Relaxed surfaces of ScN4W2In2 (R-3m)

Miller indices refer to the conventional cell with roughly a = 3.0 Å, c = 45.2 Å. A slab's termination, or an adsorbate's site, needn't be the most stable one. Unless it was free, the lattice is the bulk crystal's, which may come from another functional.

A (0001) slab (2 In, 4 N, 1 Sc and 2 W atoms), relaxed in r2SCAN+rVV10:
9
Lattice="2.9748 0 0 -1.4874 2.5762 0 0 0 27.0479" pbc="T T F"
In 0 0 7.434
N 0 0 9.667
W 0 1.717 10.862
N 0 0 12.172
Sc 1.487 0.859 13.524
N 0 1.717 14.876
W 0 0 16.186
N 0 1.717 17.381
In 0 1.717 19.614

A (10-14) slab (10 In, 20 N, 5 Sc and 10 W atoms), relaxed in r2SCAN+rVV10:
45
Lattice="2.9748 0 0 0 15.602 0 0 0 27.218" pbc="T T F"
N 0 0.825 7.638
In 1.487 8.91 7.654
N 1.487 11.252 7.716
Sc 1.487 15.137 8.249
W 0 12.24 8.415
In 1.487 5.623 8.651
W 0 2.096 9.019
N 1.487 3.51 9.341
N 0 13.956 9.664
N 1.487 1.085 10.025
N 0 11.543 10.3
In 0 9.312 10.485
W 1.487 12.903 10.865
Sc 0 15.561 11.019
W 1.487 2.789 11.4
In 0 6.271 11.369
N 0 4.144 11.944
N 1.487 14.5 12.24
N 0 1.684 12.491
N 1.487 12.059 12.769
In 1.487 9.895 13.169
W 0 13.398 13.352
Sc 1.487 0.567 13.609
W 0 3.338 13.866
In 1.487 6.841 14.049
N 1.487 4.678 14.449
N 0 15.052 14.727
N 1.487 2.236 14.978
N 0 12.592 15.274
In 0 10.466 15.849
W 1.487 13.948 15.818
Sc 0 1.176 16.199
W 1.487 3.833 16.353
In 0 7.424 16.733
N 0 5.193 16.918
N 1.487 0.05 17.193
N 0 2.781 17.554
N 1.487 13.226 17.877
W 0 14.641 18.199
In 1.487 11.113 18.567
W 0 4.497 18.803
Sc 1.487 1.599 18.969
N 1.487 5.485 19.502
N 0 0.31 19.58
In 1.487 7.827 19.564

A (1 0 -1 10) slab (10 In, 20 N, 5 Sc and 10 W atoms), relaxed in r2SCAN+rVV10:
45
Lattice="2.9748 0 0 0 17.4748 0 0 0 26.853" pbc="T T F"
In 0 0.647 7.118
N 1.487 13.3 7.679
N 0 16.384 8.468
W 1.487 14.934 8.598
Sc 0 12.276 8.676
N 0 8.414 9.367
In 1.487 2.173 9.494
W 1.487 9.592 9.736
N 0 14.298 9.87
In 0 6.215 9.998
N 1.487 11.605 10.382
W 0 16.349 10.633
N 1.487 0.337 10.715
Sc 1.487 13.547 11.169
N 1.487 9.516 11.735
In 0 3.577 11.825
W 0 10.98 11.855
N 1.487 15.653 12.016
In 1.487 7.485 12.596
N 0 12.924 12.661
W 1.487 0.187 12.791
N 0 1.646 12.919
Sc 0 14.943 13.426
N 0 10.764 13.934
W 1.487 12.224 14.062
N 0 16.962 14.192
In 1.487 4.925 14.257
N 1.487 14.233 14.837
W 0 1.431 14.998
In 0 8.834 15.028
N 1.487 2.895 15.118
Sc 1.487 16.338 15.684
N 1.487 12.074 16.138
W 0 13.536 16.219
N 1.487 0.806 16.471
In 0 6.196 16.855
N 0 15.588 16.983
W 1.487 2.818 17.117
In 1.487 10.238 17.359
N 0 3.996 17.486
Sc 0 0.135 18.177
W 1.487 14.952 18.255
N 0 13.502 18.385
N 1.487 16.585 19.174
In 0 11.764 19.735

A (01-18) slab (10 In, 20 N, 5 Sc and 10 W atoms), relaxed in r2SCAN+rVV10:
45
Lattice="2.9748 0 0 0 16.6979 0 0 0 27.725" pbc="T T F"
In 0 5.78 7.13
N 0 7.435 8.523
W 1.487 14.332 8.836
N 0 12.889 8.863
Sc 1.487 11.353 9.044
N 0 9.824 9.387
W 1.487 8.213 9.63
In 1.487 4.558 9.693
N 0 15.161 9.996
In 0 0.636 10.553
N 1.487 6.49 10.764
W 0 13.382 11.069
N 1.487 11.868 11.245
Sc 0 10.314 11.455
N 1.487 8.776 11.748
W 0 7.239 12.016
In 0 3.445 12.151
N 1.487 14.131 12.328
N 0 5.449 13.076
In 1.487 16.198 13.116
W 1.487 12.359 13.386
N 0 10.829 13.618
Sc 1.487 9.278 13.862
N 0 7.728 14.107
W 1.487 6.197 14.339
In 1.487 2.358 14.609
N 0 13.108 14.649
N 1.487 4.426 15.397
In 0 15.111 15.574
W 0 11.317 15.709
N 1.487 9.781 15.977
Sc 0 8.243 16.27
N 1.487 6.689 16.48
W 0 5.175 16.656
N 1.487 12.066 16.961
In 0 1.223 17.172
N 0 3.396 17.729
In 1.487 13.999 18.032
W 1.487 10.344 18.095
N 0 8.733 18.338
Sc 1.487 7.204 18.681
W 1.487 4.224 18.889
N 0 5.668 18.862
N 0 11.122 19.202
In 0 12.777 20.595

A (01-15) slab (10 In, 20 N, 5 Sc and 10 W atoms), relaxed in r2SCAN+rVV10:
45
Lattice="2.9748 0 0 1.4874 15.8133 0 0 0 26.6829" pbc="T T F"
In 2.975 7.31 7.082
W 2.975 0.163 7.7
N 2.975 14.551 7.916
N 2.975 9.129 8.265
Sc 1.487 13.054 8.293
N 1.487 1.134 8.741
N 2.975 11.592 8.831
In 1.487 3.343 9.069
W 1.487 10.023 9.274
In 1.487 6.432 9.743
W 2.975 15.322 10.041
N 1.487 13.846 10.412
N 1.487 8.459 10.624
Sc 2.975 12.332 10.819
N 2.975 0.409 11.193
N 1.487 10.848 11.308
In 2.975 2.545 11.734
W 2.975 9.36 11.768
In 2.975 5.634 12.346
W 1.487 14.608 12.474
N 2.975 13.121 12.901
N 2.975 7.723 13.05
Sc 1.487 11.616 13.341
N 2.975 15.51 13.633
N 2.975 10.111 13.782
W 1.487 8.624 14.209
In 1.487 1.785 14.337
In 1.487 4.874 14.949
W 2.975 13.872 14.915
N 1.487 12.384 15.375
N 1.487 7.01 15.49
Sc 2.975 10.9 15.864
N 1.487 14.773 16.058
N 1.487 9.387 16.271
W 2.975 7.91 16.642
In 2.975 0.987 16.94
W 1.487 13.209 17.408
In 2.975 4.076 17.614
N 2.975 6.285 17.942
N 2.975 11.641 17.852
Sc 1.487 10.179 18.39
N 2.975 14.103 18.417
N 2.975 8.681 18.767
W 1.487 7.256 18.983
In 1.487 0.109 19.601

A (0 2 -2 13) slab (18 In, 36 N, 9 Sc and 18 W atoms), relaxed in r2SCAN+rVV10:
81
Lattice="2.9748 0 0 1.4874 32.4211 0 0 0 27.1453" pbc="T T F"
In 2.975 23.113 7.135
W 1.487 31.782 8.198
N 2.975 30.343 8.326
In 2.975 6.434 8.39
N 2.975 24.879 8.381
Sc 1.487 28.824 8.618
N 2.975 27.325 9.069
N 1.487 0.269 9.293
W 1.487 15.142 9.406
W 1.487 25.734 9.429
N 2.975 13.705 9.535
N 2.975 8.259 9.566
In 1.487 2.484 9.702
Sc 1.487 12.182 9.837
In 1.487 22.086 9.767
N 2.975 10.69 10.281
N 2.975 16.052 10.5
W 2.975 30.995 10.493
W 1.487 9.093 10.622
N 1.487 24.097 10.683
N 1.487 29.496 10.776
In 1.487 5.447 10.99
In 2.975 18.24 10.98
Sc 2.975 27.96 11.098
N 1.487 26.447 11.5
W 2.975 14.351 11.698
N 1.487 31.831 11.694
N 1.487 7.468 11.882
W 2.975 24.933 11.878
N 1.487 12.847 11.974
In 2.975 1.538 12.329
Sc 2.975 11.31 12.323
In 2.975 21.156 12.284
N 1.487 9.806 12.705
N 1.487 15.177 12.902
W 1.487 30.139 12.876
W 2.975 8.305 13.077
N 2.975 23.223 13.063
N 2.975 28.628 13.217
In 2.975 4.499 13.536
In 1.487 17.277 13.61
Sc 1.487 27.098 13.573
N 2.975 25.569 13.928
W 1.487 13.471 14.069
N 2.975 30.974 14.082
N 2.975 6.599 14.244
W 1.487 24.058 14.27
N 2.975 11.97 14.44
Sc 1.487 10.466 14.823
In 1.487 20.238 14.816
In 1.487 0.62 14.861
N 2.975 8.929 15.171
N 2.975 14.307 15.263
W 2.975 29.264 15.268
W 1.487 7.425 15.447
N 1.487 22.366 15.451
N 1.487 27.75 15.646
Sc 2.975 26.237 16.048
In 1.487 3.535 16.165
In 2.975 16.329 16.155
N 1.487 24.701 16.369
W 2.975 12.682 16.523
N 1.487 30.1 16.462
N 1.487 5.724 16.645
W 2.975 23.202 16.652
N 1.487 11.086 16.864
Sc 2.975 9.594 17.309
In 2.975 19.292 17.443
In 1.487 32.111 17.378
N 1.487 8.071 17.61
N 1.487 13.517 17.579
W 2.975 6.633 17.739
W 1.487 28.463 17.716
N 2.975 21.507 17.852
N 2.975 26.872 18.076
Sc 1.487 25.373 18.527
In 1.487 15.342 18.756
N 2.975 23.854 18.819
N 2.975 29.318 18.764
W 1.487 22.415 18.947
In 2.975 31.084 20.01

A (10-17) slab (10 In, 20 N, 5 Sc and 10 W atoms), relaxed in r2SCAN+rVV10:
45
Lattice="2.9748 0 0 -1.4874 16.3633 0 0 0 27.0672" pbc="T T F"
N 0 15.61 7.604
In 0 4.117 7.782
Sc 1.487 14.444 8.427
N 1.487 10.528 8.539
W 1.487 0.727 8.756
N 0 2.176 8.849
In 1.487 8.226 8.838
W 0 11.623 9.074
N 1.487 16.266 9.917
N 0 13.52 10.018
In 1.487 5.267 10.355
W 0 1.819 10.983
N 0 11.249 11.047
Sc 0 15.327 11.087
N 1.487 3.252 11.285
W 1.487 12.682 11.379
In 0 9.081 11.573
N 1.487 0.916 12.244
N 1.487 14.486 12.468
In 0 6.253 12.904
W 1.487 2.779 13.319
N 1.487 12.167 13.397
Sc 0 0 13.534
N 0 4.196 13.67
W 0 13.585 13.748
In 1.487 10.111 14.164
N 0 1.877 14.599
N 0 15.447 14.823
In 1.487 7.283 15.494
W 0 3.682 15.689
N 0 13.112 15.782
Sc 1.487 1.036 15.98
N 1.487 5.115 16.021
W 1.487 14.544 16.084
In 0 11.097 16.712
N 1.487 2.844 17.049
N 0 0.097 17.15
W 1.487 4.741 17.993
In 0 8.137 18.229
N 1.487 14.187 18.218
W 0 15.637 18.311
N 0 5.836 18.528
Sc 0 1.919 18.64
In 1.487 12.246 19.286
N 1.487 0.754 19.463

A (2 0 -2 11) slab (18 In, 36 N, 9 Sc and 18 W atoms), relaxed in r2SCAN+rVV10:
81
Lattice="2.9748 0 0 -1.4874 31.8705 0 0 0 27.1773" pbc="T T F"
N 0 16.071 7.62
N 1.487 10.922 8.129
In 1.487 20.917 8.233
In 1.487 8.584 8.26
Sc 1.487 14.836 8.339
W 0 11.967 8.742
N 0 0.55 8.842
W 0 17.449 8.891
N 1.487 18.889 9.111
N 0 27.254 9.322
In 0 24.93 9.483
In 1.487 5.467 9.609
Sc 0 31.188 9.566
N 0 13.781 9.846
W 1.487 28.299 9.942
N 1.487 16.531 9.979
W 0 1.929 10.115
N 1.487 3.363 10.318
N 0 11.431 10.679
In 0 21.849 10.891
In 0 9.222 11.025
W 1.487 12.83 11.129
Sc 0 15.492 11.063
N 1.487 30.115 11.051
N 1.487 0.992 11.199
W 1.487 18.351 11.204
N 0 19.755 11.629
N 1.487 27.753 11.871
In 0 6.277 12.263
In 1.487 25.559 12.261
W 0 29.153 12.324
Sc 1.487 31.824 12.304
W 1.487 2.795 12.433
N 1.487 14.536 12.367
N 0 17.343 12.384
N 0 4.177 12.89
N 1.487 12.142 13.094
In 1.487 22.617 13.512
N 0 1.775 13.603
W 0 13.527 13.565
Sc 1.487 16.317 13.589
W 0 19.108 13.612
N 0 30.859 13.575
In 1.487 10.018 13.665
N 1.487 20.492 14.083
N 0 28.457 14.287
W 1.487 29.839 14.744
N 0 15.291 14.793
N 1.487 18.098 14.811
Sc 1.487 0.81 14.873
W 0 3.481 14.853
In 1.487 7.075 14.917
In 0 26.357 14.914
N 1.487 4.881 15.306
N 0 12.88 15.549
W 1.487 14.283 15.973
W 1.487 19.804 16.048
N 1.487 31.643 15.978
N 1.487 2.519 16.126
Sc 0 17.142 16.115
In 0 23.412 16.152
In 0 10.785 16.286
N 0 21.203 16.498
N 1.487 29.271 16.859
W 0 30.705 17.063
W 1.487 4.335 17.235
N 1.487 16.103 17.198
N 0 18.853 17.331
Sc 0 1.446 17.611
In 1.487 27.168 17.569
In 0 7.704 17.694
N 0 5.38 17.855
N 1.487 13.745 18.066
N 1.487 0.213 18.336
W 0 15.185 18.286
W 0 20.667 18.435
Sc 1.487 17.798 18.838
In 1.487 11.717 18.944
In 1.487 24.05 18.917
N 1.487 21.712 19.048
N 0 16.563 19.558

A (01-12) slab (10 In, 20 N, 5 Sc and 10 W atoms), relaxed in r2SCAN+rVV10:
45
Lattice="2.9748 0 0 0 15.3158 0 0 0 27.9583" pbc="T T F"
W 0 2.385 7.787
N 1.487 1 8.196
In 1.487 9.031 8.322
N 1.487 3.493 8.679
In 1.487 5.753 8.662
Sc 0 14.885 8.778
N 1.487 10.978 9.328
N 1.487 13.507 9.516
W 1.487 2.062 10.192
W 0 12.009 10.179
N 0 0.648 10.764
In 0 8.523 11.125
N 0 3.113 11.21
In 0 5.312 11.435
Sc 1.487 14.52 11.379
N 0 10.654 11.735
N 0 13.118 12.073
W 0 1.686 12.698
W 1.487 11.707 12.74
N 1.487 0.272 13.33
N 1.487 2.736 13.722
In 1.487 8.108 13.83
Sc 0 14.16 13.979
In 1.487 4.897 14.128
N 1.487 10.268 14.236
N 1.487 12.732 14.629
W 1.487 1.297 15.218
W 0 11.319 15.26
N 0 15.203 15.885
N 0 2.351 16.223
In 0 7.693 16.523
Sc 1.487 13.801 16.579
N 0 9.891 16.748
In 0 4.482 16.833
N 0 12.356 17.194
W 0 0.995 17.78
W 1.487 10.942 17.767
N 1.487 14.813 18.443
N 1.487 2.027 18.631
Sc 0 13.435 19.18
In 1.487 7.251 19.296
N 1.487 9.512 19.28
In 1.487 3.973 19.637
N 1.487 12.004 19.763
W 0 10.62 20.171

A (0 1 -1 11) slab (10 In, 20 N, 5 Sc and 10 W atoms), relaxed in r2SCAN+rVV10 with the first 25 atoms held:
45
Lattice="2.9748 0 0 1.4874 17.9124 0 0 0 28.6026" pbc="T T F"
In 1.487 0.071 11.828
N 2.975 5.451 12.135
Sc 1.487 7.044 12.112
N 2.975 8.636 12.09
W 1.487 10.204 12.052
W 1.487 3.884 12.172
In 1.487 14.016 12.397
N 1.487 1.963 13.002
N 2.975 10.766 13.412
In 1.487 16.625 14.017
W 2.975 8.845 14.241
N 1.487 4.093 14.324
Sc 2.975 5.685 14.301
N 1.487 7.277 14.279
W 2.975 2.525 14.361
In 2.975 12.657 14.586
N 2.975 0.604 15.19
N 1.487 9.407 15.601
In 2.975 15.267 16.206
W 1.487 7.486 16.43
N 2.975 2.734 16.513
Sc 1.487 4.326 16.49
N 2.975 5.919 16.468
W 1.487 1.166 16.55
In 1.487 11.299 16.775
In 1.487 3.181 7.148
N 1.487 4.611 8.768
In 2.975 1.566 9.511
N 1.487 9.965 9.832
Sc 2.975 8.408 9.85
W 2.975 5.216 9.976
N 1.487 6.848 9.979
W 2.975 11.409 9.971
N 2.975 3.323 10.833
N 1.487 12.103 11.222
N 2.975 17.18 17.381
N 2.975 8.047 17.77
N 1.487 4.522 18.624
W 2.975 6.154 18.627
W 1.487 17.874 18.632
N 1.487 1.405 18.771
Sc 2.975 2.962 18.752
In 2.975 9.804 19.092
N 1.487 6.759 19.835
In 1.487 8.189 21.454

A (02-27) slab (18 In, 36 N, 9 Sc and 18 W atoms), relaxed in r2SCAN+rVV10 with the first 31 atoms held:
81
Lattice="2.9748 0 0 1.4874 31.0263 0 0 0 27.3515" pbc="T T F"
In 1.487 4.129 11.483
N 2.975 27.548 11.731
N 1.487 14.749 11.829
In 1.487 7.142 12.078
N 1.487 17.209 12.315
W 1.487 26.094 12.319
Sc 2.975 13.267 12.412
W 1.487 0.44 12.505
N 1.487 9.325 12.509
In 1.487 19.392 12.746
N 1.487 11.785 12.995
N 1.487 30.013 13.093
In 1.487 22.405 13.341
N 2.975 1.446 13.579
W 2.975 10.331 13.583
Sc 2.975 28.531 13.676
W 1.487 15.704 13.769
N 1.487 24.589 13.773
In 2.975 3.63 14.01
N 1.487 27.049 14.258
N 2.975 14.25 14.357
In 2.975 6.643 14.605
N 2.975 16.709 14.843
W 2.975 25.595 14.847
Sc 1.487 12.768 14.939
N 2.975 8.826 15.036
W 1.487 30.967 15.032
In 2.975 18.893 15.274
N 2.975 11.286 15.522
N 2.975 29.514 15.621
In 2.975 21.906 15.869
W 1.487 1.309 7.638
In 1.487 23.613 7.932
N 1.487 30.937 7.996
Sc 2.975 29.484 8.524
N 2.975 2.38 8.572
In 2.975 4.625 8.736
W 1.487 16.567 8.89
N 1.487 25.569 8.859
N 1.487 28.075 9.199
In 2.975 7.816 9.322
N 2.975 15.176 9.268
Sc 1.487 13.729 9.818
N 2.975 17.652 9.811
W 2.975 26.548 9.784
W 2.975 0.901 10.029
In 2.975 19.876 9.996
N 2.975 9.818 10.143
N 2.975 12.325 10.489
N 2.975 30.486 10.549
In 2.975 22.982 10.657
N 1.487 1.923 11.084
W 1.487 10.785 11.054
Sc 1.487 29.004 11.106
W 2.975 16.181 11.286
N 2.975 25.1 11.268
N 1.487 0.935 16.084
W 1.487 9.854 16.065
Sc 1.487 28.057 16.245
W 2.975 15.25 16.297
N 2.975 24.112 16.267
In 1.487 3.053 16.694
N 2.975 26.575 16.803
N 1.487 13.71 16.863
N 1.487 16.217 17.208
W 1.487 25.134 17.322
In 1.487 6.159 17.356
N 1.487 8.383 17.541
Sc 2.975 12.306 17.534
W 2.975 30.513 17.567
In 1.487 18.219 18.03
N 1.487 10.859 18.083
N 1.487 28.986 18.152
N 2.975 0.465 18.493
W 2.975 9.468 18.461
In 1.487 21.41 18.615
N 1.487 23.655 18.779
Sc 2.975 27.577 18.827
In 2.975 2.422 19.42
N 1.487 26.124 19.356
W 2.975 24.726 19.713

A (02-21) slab (18 In, 36 N, 9 Sc and 18 W atoms), relaxed in r2SCAN+rVV10 with the first 32 atoms held:
81
Lattice="2.9748 0 0 -1.4874 30.4505 0 0 0 27.6635" pbc="T T F"
Sc 1.487 30.305 11.667
W 0 12.416 12.022
N 0 16.408 12.134
N 0 18.914 12.205
In 0 21.139 12.268
In 0 24.209 12.354
N 0 26.434 12.417
N 0 28.94 12.488
W 1.487 2.483 12.6
Sc 1.487 15.044 12.955
W 1.487 27.605 13.309
N 0 1.147 13.422
N 0 3.653 13.493
In 0 5.878 13.555
In 0 8.948 13.642
N 0 11.173 13.705
N 0 13.679 13.775
W 0 17.672 13.888
Sc 0 30.233 14.242
W 1.487 12.343 14.597
N 1.487 16.336 14.709
N 1.487 18.842 14.78
In 1.487 21.067 14.843
In 1.487 24.137 14.93
N 1.487 26.362 14.992
N 1.487 28.868 15.063
W 0 2.41 15.176
Sc 0 14.971 15.53
W 0 27.532 15.884
N 1.487 1.074 15.997
N 1.487 3.58 16.068
In 1.487 5.805 16.131
W 1.487 2.56 7.661
In 0 9.338 7.974
In 0 6 8.056
N 0 1.235 8.248
N 0 3.774 8.415
N 0 11.56 8.578
W 0 17.766 8.951
Sc 0 30.337 9.021
W 1.487 12.36 9.51
N 1.487 16.454 9.529
In 1.487 21.217 9.495
In 1.487 24.414 9.534
N 1.487 18.973 9.685
N 1.487 29.064 9.925
N 1.487 26.531 9.997
W 0 2.528 10.081
Sc 0 15.036 10.144
W 0 27.634 10.739
N 1.487 1.198 10.837
In 1.487 9.021 10.829
N 1.487 3.706 10.95
In 1.487 5.908 10.855
N 1.487 11.225 11.165
N 1.487 13.73 11.192
W 1.487 17.732 11.366
N 1.487 11.136 16.26
In 1.487 8.935 16.42
N 1.487 13.64 16.36
W 1.487 17.659 16.461
Sc 1.487 30.235 16.865
W 0 12.318 17.121
N 0 18.761 17.202
N 0 16.23 17.269
In 0 20.898 17.647
N 0 28.887 17.59
In 0 24.15 17.708
N 0 26.378 17.711
W 1.487 2.393 17.768
Sc 1.487 14.965 18.174
W 1.487 27.675 18.35
N 0 3.51 18.496
N 0 0.963 18.594
N 0 11.099 18.788
In 0 5.635 18.948
N 0 13.627 18.958
In 0 8.877 19.266
W 1.487 12.301 19.541
Sc 0 30.025 19.536
N 1.487 28.645 19.965
